Relaxed surfaces of LaSrNb2N3O3 (Pm)

Miller indices refer to the conventional cell with roughly a = 5.8 Å, b = 8.0 Å, c = 5.7 Å, beta = 89.9°. A slab's termination, or an adsorbate's site, needn't be the most stable one. Unless it was free, the lattice is the bulk crystal's, which may come from another functional.

A (021) slab (8 La, 24 N, 16 Nb, 24 O and 8 Sr atoms), relaxed in r2SCAN with the first 34 atoms held:
80
Lattice="5.7976 0 0 -0.0412 14.0414 0 0 0 29.2207" pbc="T T F"
Sr 0.02 3.334 12.145
Nb 0.045 6.781 12.201
La 0.161 10.331 12.161
Nb 0.024 13.791 12.185
N 2.64 10.074 12.34
N 1.467 12.704 12.639
N 4.4 12.434 12.809
N 1.487 5.978 13.061
N 4.421 5.723 13.256
O 5.583 8.329 13.554
Nb 2.979 4.541 13.744
La 3.047 8.048 13.749
Nb 2.959 11.564 13.748
Sr 2.881 1.006 13.764
O 5.731 0.807 13.902
O 1.036 3.387 14.402
O 3.994 3.07 14.629
O 1.015 10.546 14.601
O 3.973 10.223 14.819
N 2.728 12.808 15.322
Sr -0.001 12.644 15.436
Nb 0.065 2.049 15.492
La 0.181 5.599 15.452
Nb 0.045 9.059 15.476
N 2.66 5.342 15.631
N 1.487 7.973 15.929
N 4.421 7.702 16.1
N 1.508 1.246 16.352
N 4.442 0.992 16.547
O 5.604 3.597 16.845
La 3.068 3.317 17.04
Nb 2.979 6.832 17.039
Nb 2.959 13.85 17.035
Sr 2.86 10.316 17.055
O 0.1 12.797 7.64
O 5.721 5.606 7.725
Sr 0.046 7.809 8.746
La 0.311 0.872 8.789
Nb 0.043 4.333 9.026
N 2.643 7.872 8.972
Nb 0.044 11.512 8.998
N 2.605 0.607 9.195
N 1.629 3.385 9.309
N 4.581 2.903 9.359
N 4.472 10.304 9.599
N 1.575 10.735 9.713
Nb 3.004 2.147 10.244
Nb 2.919 9.136 10.23
O 5.554 12.985 10.272
Sr 2.897 5.736 10.54
O 5.685 5.507 10.588
La 3.011 12.728 10.561
O 0.94 8.121 11.093
O 0.985 1.204 11.296
O 3.968 7.801 11.414
O 3.993 0.885 11.562
N 2.82 3.514 12.075
O 0.003 10.13 17.281
O 1.008 12.741 17.749
O 1.045 5.785 17.92
O 3.917 12.454 18.021
O 3.946 5.518 18.143
La 0.131 0.846 18.63
Sr 5.767 7.878 18.665
N 2.707 8.095 18.685
N 2.653 0.701 18.95
Nb 0.027 4.448 18.989
Nb 0.075 11.405 18.999
N 4.49 2.93 19.371
N 1.53 3.376 19.627
N 4.513 10.255 19.863
N 1.625 10.764 19.901
O 5.497 13.005 20.103
Nb 2.97 2.105 20.174
Nb 2.901 9.26 20.187
O 5.516 5.704 20.307
Sr 2.925 5.889 20.386
La 3.156 12.822 20.391
O 2.883 8.025 21.534
O 3.2 0.883 21.571

A (001) slab (4 La, 12 N, 8 Nb, 12 O and 4 Sr atoms), relaxed in r2SCAN with the first 16 atoms held:
40
Lattice="5.7976 0 0 0 8.0173 0 0 0 26.7777" pbc="T T F"
N 2.749 4.009 11.749
Nb 2.979 2.007 11.871
Sr 0.02 4.009 11.949
Nb 2.979 6.011 11.871
La 0.181 0 11.978
N 2.66 0 12.291
O 1.036 2.126 13.194
O 1.036 5.892 13.194
O 3.994 2.12 13.584
O 3.994 5.898 13.584
O 5.604 0 14.417
La 3.068 0 14.758
Sr 2.881 4.009 14.784
Nb 0.065 1.995 14.915
Nb 0.065 6.023 14.915
O 5.731 4.009 15.026
O 4.067 1.96 8.072
O 4.067 6.058 8.072
O 0.249 0 8.605
La 2.806 0 9.001
O 0.072 4.009 9.061
Sr 2.815 4.009 9.053
Nb 5.636 1.956 9.182
Nb 5.636 6.061 9.182
N 1.625 1.814 10.193
N 1.625 6.203 10.193
N 4.584 1.746 10.725
N 4.584 6.271 10.725
N 1.68 1.769 15.946
N 1.68 6.248 15.946
N 4.568 1.806 16.37
N 4.568 6.211 16.37
Nb 2.671 1.973 17.603
Nb 2.671 6.044 17.603
N 3.018 4.009 17.72
Sr 5.664 4.009 17.727
La 5.641 0 17.837
N 3.158 0 18.059
O 1.049 1.968 18.606
O 1.049 6.049 18.606

A (101) slab (6 La, 18 N, 12 Nb, 18 O and 6 Sr atoms), relaxed in r2SCAN with the first 24 atoms held:
60
Lattice="8.0173 0 0 0 8.1605 0 0 0 27.8365" pbc="T T F"
Sr 4.009 3.002 11.713
La 0 2.852 11.827
Sr 4.009 7.081 11.78
La 0 6.987 11.915
O 0 0.815 13.377
O 2.126 7.242 13.379
O 5.892 7.242 13.379
N 4.009 5.008 13.566
Nb 2.007 4.931 13.816
Nb 6.011 4.931 13.816
Nb 1.995 0.984 13.912
Nb 6.023 0.984 13.912
O 4.009 1.156 13.898
N 1.732 3.028 13.949
N 6.285 3.028 13.949
N 0 5.454 13.888
N 1.747 0.775 15.745
N 6.271 0.775 15.745
O 2.12 5.423 15.745
O 5.898 5.423 15.745
Sr 4.009 7.058 15.808
Sr 4.009 2.977 15.875
La 0 6.908 15.922
La 0 2.883 16.01
La 0 3.133 7.911
O 1.986 3.305 8.959
O 6.031 3.305 8.959
O 0 5.075 9.124
N 0 1.273 9.242
N 4.009 1.031 9.305
Nb 2.077 0.857 9.667
Nb 5.941 0.857 9.667
Nb 2.006 5.137 9.814
Nb 6.012 5.137 9.814
O 4.009 5.098 9.94
N 1.897 7.152 9.883
N 6.12 7.152 9.883
O 2.052 1.407 11.474
O 5.965 1.407 11.474
N 1.666 4.812 11.568
N 6.351 4.812 11.568
O 2.087 3.12 17.385
O 5.93 3.12 17.385
O 0 4.885 17.488
N 4.009 0.956 17.718
N 0 1.363 17.916
Nb 1.991 0.812 17.988
Nb 6.027 0.812 17.988
O 4.009 5.111 17.987
N 1.916 7.078 18.021
N 6.101 7.078 18.021
Nb 1.955 5.013 18.121
Nb 6.062 5.013 18.121
Sr 4.009 2.944 19.625
Sr 4.009 7.065 19.677
O 2.072 1.365 19.846
O 5.945 1.365 19.846
La 0 2.758 19.886
N 1.873 4.555 19.865
N 6.144 4.555 19.865

A (010) slab (4 La, 12 N, 8 Nb, 12 O and 4 Sr atoms), relaxed in r2SCAN with the first 18 atoms held:
40
Lattice="5.7638 0 0 0.0207 5.7975 0 0 0 29.7915" pbc="T T F"
Nb 1.505 0.039 11.94
Nb 4.236 2.964 11.952
O 5.552 1.016 12.071
O 0.188 3.973 12.065
Sr 4.303 0.004 13.954
N 4.113 2.734 13.954
Sr 1.384 2.856 13.954
O 1.637 5.705 13.954
O 5.552 1.016 15.837
O 0.188 3.973 15.843
Nb 1.505 0.039 15.968
Nb 4.236 2.964 15.956
N 2.661 1.478 16.216
N 2.991 4.41 16.23
La 4.332 0.166 17.963
N 4.655 2.644 17.963
La 1.359 3.042 17.963
O 1.027 5.58 17.963
O 5.626 1.086 7.739
O 0.132 4.016 7.762
Nb 1.469 0.022 8.008
Nb 4.331 2.926 8.069
N 2.744 1.367 8.177
N 2.942 4.31 8.208
La 4.298 0.082 9.849
La 1.442 3.008 9.847
N 4.672 2.694 9.862
O 1.02 5.614 9.886
N 2.684 1.447 11.587
N 2.979 4.381 11.567
N 2.601 1.529 19.776
N 3.014 4.458 19.778
O 0.236 3.933 20.044
Nb 1.493 0.019 20.06
O 5.464 0.972 20.073
Nb 4.228 2.935 20.111
Sr 4.22 0.026 21.88
Sr 1.433 2.897 21.855
N 4.167 2.762 21.986
O 1.561 5.703 21.988

A (010) slab (8 La, 24 N, 16 Nb, 24 O and 8 Sr atoms), relaxed in r2SCAN:
80
Lattice="5.7976 0 0 -0.0412 11.5276 0 0 0 31.6746" pbc="T T F"
N 2.71 7.59 7.732
O 5.757 9.745 7.742
Sr 5.77 7.285 7.893
Sr 2.757 10.056 7.959
O 1.284 0.162 9.509
O 4.284 5.746 9.463
Nb 2.887 7.168 9.49
O 4.002 11.485 9.529
O 1.151 5.922 9.608
Nb -0.036 10.042 9.595
Nb 2.817 1.468 10.041
Nb 5.712 4.228 10.015
N 4.338 8.643 9.996
N 1.407 8.83 10.037
N 4.298 2.91 10.15
N 1.36 3.014 10.188
La 0.118 7.294 11.653
La 3 10.008 11.669
N 2.739 1.055 11.788
O 5.551 4.824 11.835
N 2.703 6.836 11.84
O 5.546 10.579 11.781
La 0.001 1.436 11.871
La 2.912 4.377 11.866
N 4.32 2.863 13.534
N 1.391 3.062 13.485
N 4.371 8.594 13.503
N 1.432 8.86 13.467
Nb 2.937 7.267 13.675
Nb -0.003 10.022 13.72
Nb 5.781 4.239 13.898
O 1.05 5.928 13.939
O 1.084 0.228 13.961
Nb 2.884 1.547 13.995
O 4.008 11.458 14.002
O 4.009 5.646 14.092
N 2.686 1.747 15.836
Sr 5.72 7.164 15.767
N 2.665 7.511 15.839
O 5.752 9.858 15.806
Sr 2.777 10.164 15.761
Sr 5.74 1.4 15.907
O 5.772 4.094 15.868
Sr 2.798 4.4 15.914
O 3.988 11.409 17.583
O 1.071 0.164 17.736
O 4.028 5.694 17.673
O 1.063 5.992 17.714
Nb 2.863 7.311 17.68
Nb 5.761 10.003 17.777
Nb 2.958 1.503 18
Nb 0.018 4.258 17.955
N 4.299 8.626 18.14
N 4.391 2.83 18.171
N 1.452 3.097 18.208
N 1.37 8.826 18.189
N 2.724 1.072 19.835
La -0.02 7.2 19.803
La 2.891 10.141 19.808
O 5.53 10.587 19.839
O 5.566 4.816 19.893
N 2.719 6.819 19.886
La 0.139 1.53 20.021
La 3.021 4.244 20.006
N 4.277 8.674 21.524
N 1.34 8.778 21.487
N 1.427 3.067 21.637
Nb 2.796 7.231 21.634
N 4.359 2.879 21.678
Nb 5.691 9.992 21.66
O 1.172 0.158 22.067
Nb -0.015 4.278 22.08
O 4.023 5.721 22.146
Nb 2.908 1.404 22.185
O 1.264 5.926 22.166
O 4.264 11.509 22.211
Sr 2.777 4.292 23.716
Sr 5.791 1.522 23.781
N 2.731 1.826 23.942
O 5.777 3.981 23.933
